Relaxed structures from a DFT study of S substituting for Al at the coincidence interface of RhAl(110) with O-terminated α-quartz SiO2(0001)

They can include metastable forms and reference structures, such as a clean host or a free molecule. Learned potentials proposed many of the starting structures, and made any amorphous part.

A periodic cell (Al63Rh64S), relaxed in r2SCAN:
128
Lattice="11.9142 0 0 0 11.9142 0 0 0 11.9142" pbc="T T T"
Rh 5.959 0.001 0
Rh 8.932 0.001 -0.001
Rh 0 5.966 0.002
Rh 2.977 5.965 0.002
Rh 5.956 5.958 0.001
Rh 8.935 5.959 0.001
Rh -0.001 8.934 0
Rh 2.978 8.932 0.001
Rh 5.957 8.936 0
Rh 8.934 8.936 0
S 1.491 1.136 1.496
Al 4.491 1.52 1.49
Al 7.446 1.488 1.49
Al 10.402 1.521 1.489
Al 1.487 4.438 1.488
Al 4.465 4.465 1.49
Al 7.446 4.471 1.49
Al 10.426 4.465 1.489
Al 1.488 7.439 1.49
Al 4.466 7.446 1.49
Al 7.446 7.448 1.49
Al 10.425 7.447 1.49
Al 1.489 10.37 1.49
Al 4.471 10.422 1.49
Al 7.445 10.428 1.49
Al 10.42 10.422 1.49
Rh 2.988 0.017 2.989
Rh 5.96 0 2.981
Rh 8.932 0 2.98
Rh 11.904 0.018 2.988
Rh 3.009 3.007 3.01
Rh 5.971 2.982 2.982
Rh 8.92 2.983 2.982
Rh 11.883 3.008 3.01
Rh 0.001 5.965 2.978
Rh 2.977 5.964 2.978
Rh 5.956 5.958 2.979
Rh 8.936 5.958 2.979
Rh 2.978 8.932 2.98
Rh 5.957 8.935 2.98
Rh 8.934 8.936 2.98
Rh 11.913 8.933 2.98
Al 1.489 1.52 4.492
Al 4.472 1.496 4.474
Al 7.446 1.489 4.469
Al 10.42 1.496 4.473
Al 1.488 4.465 4.466
Al 4.46 4.462 4.462
Al 7.446 4.471 4.47
Al 10.431 4.462 4.461
Al 1.489 7.446 4.468
Al 4.466 7.447 4.467
Al 7.446 7.448 4.469
Al 10.425 7.448 4.467
Al 1.489 10.422 4.473
Al 4.466 10.427 4.467
Al 7.446 10.427 4.468
Al 10.426 10.428 4.467
Rh 2.979 0 5.961
Rh 5.958 0.001 5.959
Rh 8.934 0.002 5.959
Rh 11.912 0.001 5.961
Rh 2.98 2.983 5.973
Rh 5.958 2.982 5.959
Rh 8.934 2.982 5.959
Rh 11.911 2.983 5.973
Rh 0 5.958 5.957
Rh 2.978 5.958 5.957
Rh 5.954 5.958 5.956
Rh 8.937 5.958 5.956
Rh -0.001 8.936 5.959
Rh 2.978 8.935 5.959
Rh 5.956 8.937 5.957
Rh 8.936 8.938 5.957
Al 1.489 1.488 7.447
Al 4.467 1.489 7.447
Al 7.446 1.49 7.447
Al 10.424 1.489 7.447
Al 1.488 4.471 7.447
Al 4.469 4.471 7.447
Al 7.446 4.472 7.447
Al 10.422 4.472 7.447
Al 1.488 7.448 7.447
Al 4.468 7.448 7.447
Al 7.446 7.448 7.447
Al 10.423 7.449 7.447
Al 1.488 10.429 7.447
Al 4.466 10.427 7.447
Al 7.446 10.425 7.447
Al 10.425 10.427 7.447
Rh 2.979 0.001 8.934
Rh 5.958 0.001 8.935
Rh 8.934 0.002 8.935
Rh 11.912 0.001 8.934
Rh 2.98 2.983 8.921
Rh 5.958 2.982 8.935
Rh 8.933 2.982 8.935
Rh 11.911 2.983 8.92
Rh -0.001 5.959 8.936
Rh 2.977 5.958 8.937
Rh 5.954 5.958 8.938
Rh 8.937 5.958 8.938
Rh 2.978 8.936 8.936
Rh 5.955 8.938 8.937
Rh 8.936 8.938 8.937
Rh 11.913 8.936 8.936
Al 1.488 1.521 10.403
Al 4.472 1.496 10.421
Al 7.445 1.489 10.425
Al 10.419 1.496 10.421
Al 1.488 4.465 10.427
Al 4.46 4.462 10.432
Al 7.445 4.472 10.424
Al 10.43 4.463 10.432
Al 1.488 7.447 10.427
Al 4.466 7.448 10.427
Al 7.445 7.448 10.425
Al 10.425 7.448 10.427
Al 1.489 10.423 10.422
Al 4.465 10.428 10.428
Al 7.445 10.427 10.427
Al 10.426 10.428 10.428
Rh 2.986 0.018 11.906
Rh 11.906 0.018 11.906
Rh 3.009 3.008 11.883
Rh 5.971 2.983 11.913
Rh 8.919 2.983 11.912
Rh 11.88 3.009 11.881

A periodic cell (Al60O72Rh61SSi30), relaxed in r2SCAN with the first 38 atoms held:
224
Lattice="0 8.4245 0 -14.8926 0 0 0.5693 0.2004 23.4122" pbc="T T T"
Al -10.177 3.389 0.026
Al -4.3 7.672 0.021
Rh -2.67 1.131 0.125
Al -13.15 7.569 0.123
Rh -14.691 1.071 0.217
Rh -8.863 1.084 0.192
Rh -11.723 1.167 0.22
Rh -5.828 1.233 0.186
Rh -11.788 5.259 0.218
Rh -14.634 5.407 0.199
Rh -8.808 5.444 0.193
Rh -5.75 5.397 0.224
Rh -2.781 5.425 0.198
Si -7.641 7.001 20.704
Si -2.621 7.114 20.727
Si -10.2 2.523 20.787
Si -0.187 2.791 20.788
Si -5.125 2.963 20.756
Si -12.622 6.789 20.821
O -1.437 8.027 21.31
O -3.936 3.695 21.536
O -11.61 2.44 21.59
O -14.025 6.661 21.62
O -8.972 6.839 21.62
O -6.437 7.47 21.654
O -1.427 2.673 21.831
O -6.325 2.757 21.832
O -9.073 2.814 21.922
O -14.063 3.468 21.922
O -3.625 6.866 21.979
O -11.574 7.216 22.04
Al -0.347 7.653 22.608
Al -12.498 3.417 22.828
Al -9.851 7.687 22.899
Al -3.614 3.521 23.243
Al -6.742 3.625 23.315
Al -0.682 3.595 23.274
Al -6.664 7.776 23.361
Al -1.283 1.246 2.143
Al -7.27 1.265 2.135
Al -4.25 1.274 2.081
Rh -2.762 3.347 2.11
Rh -14.685 3.371 2.125
Al -7.247 5.49 2.129
Al -1.292 5.478 2.118
Al -13.198 1.266 2.167
Al -10.22 1.254 2.173
Rh -11.702 3.352 2.181
Rh -8.709 3.38 2.154
Rh -5.749 3.377 2.154
Al -13.196 5.457 2.195
Al -10.225 5.484 2.167
Al -4.255 5.475 2.156
Rh -14.699 7.546 2.188
Rh -11.675 7.57 2.18
Rh -8.723 7.586 2.184
Rh -5.748 7.601 2.161
Rh -2.783 7.601 2.164
Rh -14.679 1.262 4.244
Rh -2.773 1.283 4.247
Al -13.192 3.37 4.21
Al -10.207 3.379 4.21
Al -7.222 3.384 4.22
Al -4.258 3.376 4.19
Al -1.272 3.374 4.176
Al -13.188 7.582 4.208
Al -10.193 7.589 4.247
Al -7.243 7.597 4.216
Al -4.246 7.597 4.212
Al -1.29 7.582 4.224
Rh -11.695 1.27 4.278
Rh -8.719 1.293 4.276
Rh -5.744 1.279 4.252
Rh -14.688 5.482 4.275
Rh -11.695 5.487 4.278
Rh -8.713 5.486 4.274
Rh -5.746 5.5 4.266
Rh -2.767 5.477 4.251
Al -1.274 1.272 6.341
Rh -14.674 3.378 6.29
Rh -11.674 3.388 6.312
Rh -8.715 3.397 6.337
Rh -5.747 3.395 6.328
Rh -2.774 3.38 6.281
Rh -14.672 7.6 6.315
Rh -11.697 7.598 6.333
Rh -8.705 7.608 6.345
Rh -5.751 7.605 6.326
Rh -2.766 7.601 6.324
Al -13.18 1.268 6.363
Al -10.195 1.279 6.39
Al -7.223 1.283 6.385
Al -4.26 1.278 6.366
Al -13.186 5.494 6.379
Al -10.194 5.495 6.383
Al -7.227 5.501 6.393
Al -4.25 5.495 6.374
Al -1.282 5.494 6.391
Al -13.126 3.379 8.345
Al -1.289 3.411 8.344
Rh -14.663 1.278 8.393
Rh -11.683 1.282 8.429
Rh -2.744 1.285 8.387
Al -7.241 3.395 8.436
Al -4.278 3.379 8.403
Rh -14.626 5.484 8.412
Rh -11.669 5.486 8.435
Rh -8.705 5.518 8.447
Rh -2.812 5.472 8.406
Al -10.212 7.603 8.431
Al -4.316 7.606 8.425
Al -1.219 7.561 8.446
Rh -8.707 1.283 8.45
Rh -5.736 1.274 8.453
Al -10.192 3.393 8.474
Rh -5.753 5.519 8.467
Al -13.194 7.596 8.469
Al -7.209 7.621 8.52
Rh 0.168 3.412 10.269
Rh -2.786 7.469 10.329
Rh -11.759 3.292 10.378
Rh -8.694 3.35 10.397
Rh -5.721 3.329 10.387
Rh -2.759 3.494 10.422
Rh -11.705 7.535 10.377
Rh -8.772 7.551 10.402
Rh 0.235 7.449 10.487
Rh -5.682 7.613 10.549
Rh -1.312 1.108 10.706
Al -13.28 1.231 10.69
Al -10.243 1.33 10.684
Al -4.072 1.272 10.68
Al -7.247 5.588 10.663
Al -13.204 5.446 10.757
Al -10.17 5.465 10.775
Al -7.159 1.273 10.899
Al -4.225 5.526 10.921
S -1.193 2.887 11.886
O -9.823 0.329 12.109
O -12.63 4.475 12.161
O -7.162 4.674 12.199
O -13.24 1.386 12.423
O -4.041 1.47 12.534
O -10.384 5.674 12.512
O -7.563 1.469 12.615
Al -1.734 7.295 12.55
O -4.659 5.074 12.681
Al -3.982 3.293 12.755
O -5.404 7.656 12.758
O -1.573 5.629 12.93
O -0.138 7.939 12.872
Si -8.741 0.609 13.309
Si -11.495 4.815 13.299
Si -6.128 4.794 13.417
Si -4.447 0.215 13.519
Si -13.945 0.518 13.561
O -10.761 3.507 13.915
O -8.137 7.659 13.913
O -5.529 3.327 14.002
O -2.797 3.474 13.976
O -2.966 7.852 14.009
Si -1.75 4.668 14.185
O -12.781 8.094 14.3
O -9.52 1.312 14.542
O -12.251 5.531 14.536
O -0.339 4.019 14.648
O 0.158 1.4 14.672
O -6.799 5.535 14.674
O -4.931 0.964 14.877
Si -10.284 2.59 15.146
Si -7.736 6.784 15.191
Si -12.69 6.859 15.325
Si -5.373 2.423 15.402
O -2.333 5.586 15.392
Si -2.784 7.103 15.543
Si -0.232 2.686 15.553
O -11.585 2.187 16.018
O -9.099 6.355 15.96
O -14.137 6.694 16.03
O -6.821 2.382 16.052
O -9.26 3.317 16.179
O -4.232 7.121 16.186
O -1.646 2.442 16.291
O -6.826 7.56 16.28
O -4.273 3.046 16.398
O -1.631 7.822 16.405
O -11.592 7.16 16.463
O -14.014 2.977 16.676
Si -7.932 3.01 17.043
Si -10.12 6.956 17.071
Si -0.283 7.245 17.131
Si -12.517 2.772 17.195
Si -2.875 2.884 17.224
Si -5.492 7.379 17.163
O -9.64 8.4 17.603
O -7.413 4.4 17.657
O -11.977 4.182 17.769
O -5.244 0.333 17.961
O -2.551 4.26 18.008
O 0.327 8.493 17.953
O -0.594 6.022 18.131
O -5.569 6.132 18.176
O -3.034 1.715 18.317
O -8.149 1.979 18.26
O -12.542 1.721 18.42
O -10.194 5.979 18.363
Si -8.881 0.67 18.842
Si -6.462 4.962 18.836
Si -4.092 0.738 19.026
Si -11.132 4.827 18.982
Si -1.441 4.934 18.967
Si -13.586 0.69 19.07
O -5.542 3.773 19.414
O -3.331 7.817 19.465
O -7.838 8.06 19.49
O -0.448 3.786 19.551
O -10.216 3.723 19.702
O -12.692 7.952 19.73
O -9.902 1.133 20.016
O -7.343 5.553 20.043
O -12.147 5.429 20.107
O 0.44 1.428 20.221
O -2.113 5.666 20.225
O -4.724 1.459 20.304

A periodic cell (Al60O72Rh61SSi30), relaxed in r2SCAN with the first 38 atoms held:
224
Lattice="0 8.4245 0 -14.8926 0 0 0.5693 0.2004 23.4122" pbc="T T T"
Al -10.177 3.389 0.026
Al -4.3 7.672 0.021
Rh -2.67 1.131 0.125
Al -13.15 7.569 0.123
Rh -14.691 1.071 0.217
Rh -8.863 1.084 0.192
Rh -11.723 1.167 0.22
Rh -5.828 1.233 0.186
Rh -11.788 5.259 0.218
Rh -14.634 5.407 0.199
Rh -8.808 5.444 0.193
Rh -5.75 5.397 0.224
Rh -2.781 5.425 0.198
Si -7.641 7.001 20.704
Si -2.621 7.114 20.727
Si -10.2 2.523 20.787
Si -0.187 2.791 20.788
Si -5.125 2.963 20.756
Si -12.622 6.789 20.821
O -1.437 8.027 21.31
O -3.936 3.695 21.536
O -11.61 2.44 21.59
O -14.025 6.661 21.62
O -8.972 6.839 21.62
O -6.437 7.47 21.654
O -1.427 2.673 21.831
O -6.325 2.757 21.832
O -9.073 2.814 21.922
O -14.063 3.468 21.922
O -3.625 6.866 21.979
O -11.574 7.216 22.04
Al -0.347 7.653 22.608
Al -12.498 3.417 22.828
Al -9.851 7.687 22.899
Al -3.614 3.521 23.243
Al -6.742 3.625 23.315
Al -0.682 3.595 23.274
Al -6.664 7.776 23.361
Al -1.295 1.238 2.142
Al -7.282 1.257 2.138
Al -4.265 1.268 2.085
Rh -2.779 3.338 2.112
Rh -14.701 3.362 2.129
Al -7.258 5.479 2.13
Al -1.304 5.468 2.115
Al -10.231 1.244 2.175
Al -13.209 1.256 2.169
Rh -11.715 3.34 2.182
Rh -8.724 3.37 2.161
Rh -5.766 3.369 2.16
Al -13.204 5.444 2.191
Al -10.235 5.472 2.165
Al -4.271 5.465 2.154
Rh -14.713 7.538 2.184
Rh -11.687 7.561 2.182
Rh -8.735 7.577 2.186
Rh -5.766 7.595 2.162
Rh -2.802 7.595 2.162
Rh -14.706 1.25 4.249
Rh -2.799 1.275 4.249
Al -13.215 3.353 4.216
Al -10.235 3.359 4.223
Al -7.245 3.369 4.233
Al -4.281 3.363 4.204
Al -1.297 3.362 4.186
Rh -2.793 5.462 4.242
Al -13.209 7.567 4.199
Al -10.208 7.571 4.246
Al -7.267 7.582 4.228
Al -4.28 7.586 4.207
Al -1.321 7.57 4.209
Rh -11.718 1.251 4.281
Rh -8.742 1.276 4.284
Rh -5.77 1.266 4.26
Rh -14.71 5.466 4.263
Rh -11.714 5.465 4.278
Rh -8.737 5.468 4.279
Rh -5.772 5.486 4.269
Al -1.314 1.269 6.345
Rh -11.717 3.344 6.33
Rh -14.707 3.365 6.307
Rh -5.778 3.377 6.346
Rh -2.799 3.371 6.31
Rh -14.711 7.583 6.293
Rh -11.724 7.576 6.322
Rh -5.786 7.587 6.34
Rh -2.813 7.585 6.299
Al -13.219 1.259 6.361
Al -10.228 1.253 6.402
Al -7.259 1.261 6.399
Al -4.297 1.267 6.374
Rh -8.751 3.371 6.352
Al -13.211 5.459 6.353
Al -10.226 5.463 6.385
Al -7.261 5.481 6.402
Al -4.289 5.477 6.368
Al -1.318 5.467 6.36
Rh -8.746 7.584 6.362
Rh -11.736 1.239 8.447
Rh -2.783 1.251 8.399
Rh 0.183 1.275 8.421
Al -13.196 3.346 8.427
Al -4.294 3.368 8.432
Al -1.285 3.357 8.429
Rh -11.701 5.417 8.379
Rh -2.814 5.486 8.388
Rh 0.196 5.476 8.361
Al -13.245 7.586 8.356
Al -4.339 7.584 8.449
Al -1.307 7.587 8.359
Rh -8.761 1.246 8.474
Rh -5.78 1.257 8.459
Al -10.248 3.35 8.5
Al -7.286 3.369 8.452
Rh -8.747 5.49 8.455
Rh -5.78 5.495 8.478
Al -10.289 7.557 8.476
Al -7.26 7.595 8.534
Rh -2.753 7.539 10.348
Rh 0.103 7.494 10.347
Rh -8.752 3.328 10.407
Rh -5.766 3.305 10.41
Rh -2.836 3.451 10.37
Rh 0.234 3.586 10.388
Rh -11.971 7.401 10.356
Rh -8.84 7.514 10.426
Rh -11.787 3.268 10.5
Rh -5.743 7.611 10.55
Al -13.349 1.241 10.666
Al -10.376 1.246 10.685
Al -4.106 1.233 10.701
Rh -1.308 1.333 10.716
Al -10.25 5.417 10.746
Al -7.296 5.553 10.656
Al -1.442 5.446 10.836
Al -7.225 1.26 10.9
Al -4.286 5.542 10.867
S -13.66 5.667 11.007
O -9.874 0.34 12.13
O -7.134 4.678 12.202
O -13.887 1.284 12.311
O -10.59 5.771 12.412
O -4.154 1.433 12.543
O -12.164 3.638 12.474
O -7.617 1.491 12.611
Al -1.823 7.503 12.606
Al -4.05 3.265 12.666
O -4.628 5.103 12.668
O -1.531 5.659 12.672
O -5.56 7.632 12.776
Si -8.811 0.668 13.332
Si -11.383 4.724 13.361
Si -6.097 4.851 13.412
Si -4.592 0.19 13.524
O -2.582 3.373 13.54
O -0.476 7.938 13.539
Si -14.131 0.51 13.7
Si -1.689 4.625 13.937
O -5.488 3.37 14.003
O -8.22 7.731 13.986
O -3.126 7.813 13.986
O -12.812 8.104 14.171
O -10.267 3.97 14.281
O -12.371 5.507 14.404
O -9.59 1.44 14.52
O -0.282 4.083 14.497
O -6.784 5.588 14.657
O -5.019 0.957 14.891
O -14.508 1.535 14.884
O -2.41 5.517 15.084
Si -7.729 6.818 15.207
Si -12.678 6.863 15.205
Si -10.236 2.712 15.267
Si -5.398 2.441 15.396
Si -2.826 7.012 15.467
Si -0.184 2.857 15.557
O -11.703 2.38 15.882
O -9.03 6.328 16.031
O -14.074 6.737 16.028
O -6.842 2.448 16.051
O -1.652 2.591 16.184
O -4.238 6.987 16.189
O -4.256 3.06 16.344
O -11.518 7.165 16.295
O -6.797 7.592 16.28
O -1.663 7.677 16.352
O -9.327 3.123 16.535
O -14.072 3.264 16.743
Si -10.111 6.985 17.046
Si -0.278 7.215 17.096
Si -12.571 2.863 17.157
Si -2.862 2.93 17.183
Si -7.878 2.968 17.18
Si -5.47 7.375 17.163
O -9.633 8.446 17.574
O -7.392 4.398 17.715
O -11.951 4.193 17.811
O -5.165 0.349 17.901
O -2.565 4.304 17.98
O 0.234 8.48 17.963
O -0.555 5.981 18.097
O -5.588 6.18 18.232
O -12.613 1.692 18.278
O -2.981 1.738 18.261
O -7.951 1.909 18.388
O -10.24 6.051 18.372
Si -8.859 0.66 18.842
Si -6.446 4.982 18.88
Si -13.618 0.68 19.026
Si -4.04 0.764 18.99
Si -11.108 4.851 19.003
Si -1.436 4.938 18.951
O -5.506 3.796 19.421
O -3.3 7.843 19.46
O -7.86 7.995 19.462
O -0.475 3.776 19.551
O -10.185 3.747 19.723
O -12.719 7.945 19.707
O -9.9 1.144 19.993
O -12.133 5.424 20.137
O -7.33 5.53 20.101
O 0.462 1.445 20.203
O -2.108 5.677 20.205
O -4.702 1.479 20.259

A periodic cell (Al60O72Rh61SSi30), relaxed in r2SCAN with the first 38 atoms held:
224
Lattice="0 8.4245 0 -14.8926 0 0 0.5693 0.2004 23.4122" pbc="T T T"
Al -10.177 3.389 0.026
Al -4.3 7.672 0.021
Rh -2.67 1.131 0.125
Al -13.15 7.569 0.123
Rh -14.691 1.071 0.217
Rh -8.863 1.084 0.192
Rh -11.723 1.167 0.22
Rh -5.828 1.233 0.186
Rh -11.788 5.259 0.218
Rh -14.634 5.407 0.199
Rh -8.808 5.444 0.193
Rh -5.75 5.397 0.224
Rh -2.781 5.425 0.198
Si -7.641 7.001 20.704
Si -2.621 7.114 20.727
Si -10.2 2.523 20.787
Si -0.187 2.791 20.788
Si -5.125 2.963 20.756
Si -12.622 6.789 20.821
O -1.437 8.027 21.31
O -3.936 3.695 21.536
O -11.61 2.44 21.59
O -14.025 6.661 21.62
O -8.972 6.839 21.62
O -6.437 7.47 21.654
O -1.427 2.673 21.831
O -6.325 2.757 21.832
O -9.073 2.814 21.922
O -14.063 3.468 21.922
O -3.625 6.866 21.979
O -11.574 7.216 22.04
Al -0.347 7.653 22.608
Al -12.498 3.417 22.828
Al -9.851 7.687 22.899
Al -3.614 3.521 23.243
Al -6.742 3.625 23.315
Al -0.682 3.595 23.274
Al -6.664 7.776 23.361
Al -1.282 1.248 2.144
Al -7.276 1.267 2.137
Al -4.253 1.276 2.082
Rh -2.765 3.346 2.112
Rh -14.684 3.371 2.13
Al -7.254 5.491 2.128
Al -1.291 5.478 2.115
Al -13.2 1.267 2.172
Al -10.225 1.257 2.177
Rh -11.702 3.353 2.189
Rh -8.716 3.381 2.161
Rh -5.756 3.377 2.158
Al -13.194 5.457 2.195
Al -10.23 5.485 2.169
Al -4.26 5.476 2.151
Rh -14.698 7.548 2.192
Rh -11.681 7.573 2.188
Rh -8.73 7.587 2.188
Rh -5.755 7.603 2.162
Rh -2.786 7.604 2.165
Al -13.195 3.371 4.225
Al -10.22 3.381 4.231
Al -7.233 3.386 4.227
Al -4.263 3.375 4.194
Al -1.27 3.373 4.181
Rh -2.771 5.474 4.238
Al -13.192 7.585 4.218
Al -7.255 7.598 4.219
Al -4.253 7.601 4.205
Al -1.288 7.585 4.22
Rh -14.682 1.266 4.26
Rh -11.702 1.274 4.293
Rh -8.727 1.295 4.285
Rh -5.753 1.28 4.259
Rh -2.774 1.288 4.252
Rh -14.687 5.48 4.274
Rh -11.7 5.489 4.288
Rh -8.723 5.488 4.281
Rh -5.756 5.501 4.266
Al -10.201 7.592 4.256
Rh -14.681 3.381 6.322
Rh -11.698 3.393 6.347
Rh -5.757 3.4 6.343
Rh -2.768 3.387 6.298
Al -4.269 5.496 6.336
Al -1.267 5.491 6.348
Rh -14.675 7.597 6.331
Rh -11.705 7.603 6.349
Rh -5.766 7.608 6.334
Rh -2.771 7.597 6.303
Al -13.189 1.276 6.387
Al -10.207 1.287 6.404
Al -7.239 1.288 6.394
Al -4.268 1.283 6.352
Al -1.276 1.273 6.356
Rh -8.723 3.401 6.355
Al -13.188 5.493 6.387
Al -10.209 5.495 6.397
Al -7.238 5.502 6.394
Rh -8.716 7.61 6.357
Rh -2.802 5.506 8.346
Rh -14.669 1.263 8.442
Rh -11.694 1.298 8.444
Rh -2.761 1.259 8.394
Al -4.272 3.329 8.38
Al -13.195 3.391 8.433
Al -1.285 3.361 8.409
Rh -14.684 5.502 8.42
Rh -8.701 5.52 8.449
Al -10.229 7.605 8.446
Al -4.306 7.665 8.383
Rh -8.72 1.286 8.468
Rh -5.752 1.286 8.468
Al -10.206 3.401 8.489
Al -7.239 3.397 8.466
Rh -11.701 5.486 8.459
Rh -5.715 5.535 8.504
Al -13.2 7.596 8.481
Al -7.217 7.628 8.526
Al -1.237 7.615 8.454
Rh 0.156 3.409 10.346
Rh -11.75 3.302 10.411
Rh -5.695 3.344 10.433
Rh -8.708 3.379 10.41
Rh -2.847 3.529 10.35
S -4.077 5.51 10.426
Rh -2.769 7.448 10.354
Rh -8.769 7.55 10.408
Rh -11.727 7.564 10.397
Rh 0.195 7.473 10.507
Rh -5.662 7.629 10.544
Al -13.264 1.252 10.723
Al -10.237 1.332 10.697
Al -4.04 1.281 10.744
Rh -1.364 1.279 10.703
Al -7.304 5.605 10.717
Al -1.19 5.411 10.841
Al -13.179 5.463 10.777
Al -10.178 5.485 10.791
Al -7.11 1.289 10.887
O -9.834 0.314 12.117
O -6.852 4.675 12.145
O -12.611 4.51 12.199
O -13.376 1.498 12.447
O -10.339 5.672 12.535
O -7.572 1.449 12.591
O -4.055 1.448 12.589
Al -1.759 7.474 12.569
O -1.429 5.648 12.674
O -5.435 7.622 12.736
Al -3.994 3.305 12.816
O -0.179 7.994 13.007
O -4.462 5.049 13.146
Si -8.739 0.59 13.306
Si -11.461 4.832 13.326
Si -4.492 0.17 13.522
O -2.427 3.31 13.524
Si -5.996 4.783 13.518
Si -13.946 0.568 13.613
O -10.744 3.511 13.933
Si -1.586 4.593 13.932
O -8.13 7.648 13.924
O -5.59 3.184 14.02
O -2.984 7.8 13.98
O -12.737 8.117 14.251
O -9.512 1.305 14.539
O -0.175 4.033 14.486
O -12.192 5.565 14.567
O -6.891 5.447 14.679
O 0.244 1.408 14.801
O -4.942 0.853 14.925
O -2.251 5.495 15.105
Si -10.267 2.583 15.156
Si -7.746 6.745 15.193
Si -12.655 6.907 15.314
Si -5.388 2.33 15.42
Si -0.157 2.779 15.522
Si -2.784 6.957 15.46
O -11.579 2.194 16.023
O -9.117 6.364 15.973
O -14.113 6.737 16
O -6.796 2.302 16.148
O -4.22 6.898 16.132
O -1.609 2.597 16.201
O -9.233 3.294 16.19
O -4.225 3.02 16.307
O -6.792 7.495 16.265
O -1.667 7.682 16.366
O -11.588 7.226 16.478
O -13.984 3.126 16.669
Si -7.916 3.003 17.075
Si -10.118 6.991 17.084
Si -0.284 7.219 17.109
Si -5.44 7.317 17.121
Si -12.506 2.8 17.194
Si -2.847 2.917 17.173
O -7.388 4.411 17.643
O -9.609 8.431 17.599
O -5.128 0.3 17.848
O -11.924 4.182 17.782
O -2.566 4.295 17.976
O 0.264 8.486 17.95
O -0.551 5.98 18.104
O -2.972 1.726 18.249
O -5.549 6.144 18.214
O -8.154 2.018 18.327
O -12.595 1.716 18.385
O -10.196 6.022 18.385
Si -6.459 4.971 18.841
Si -8.874 0.685 18.861
Si -4.041 0.751 18.967
Si -11.106 4.844 18.999
Si -1.44 4.932 18.951
Si -13.622 0.678 19.054
O -5.544 3.788 19.424
O -0.471 3.769 19.541
O -3.298 7.84 19.458
O -7.829 8.074 19.501
O -10.193 3.737 19.718
O -12.72 7.94 19.712
O -9.922 1.126 20.021
O -7.361 5.555 20.036
O -12.14 5.427 20.116
O 0.432 1.424 20.219
O -4.718 1.483 20.22
O -2.109 5.674 20.203
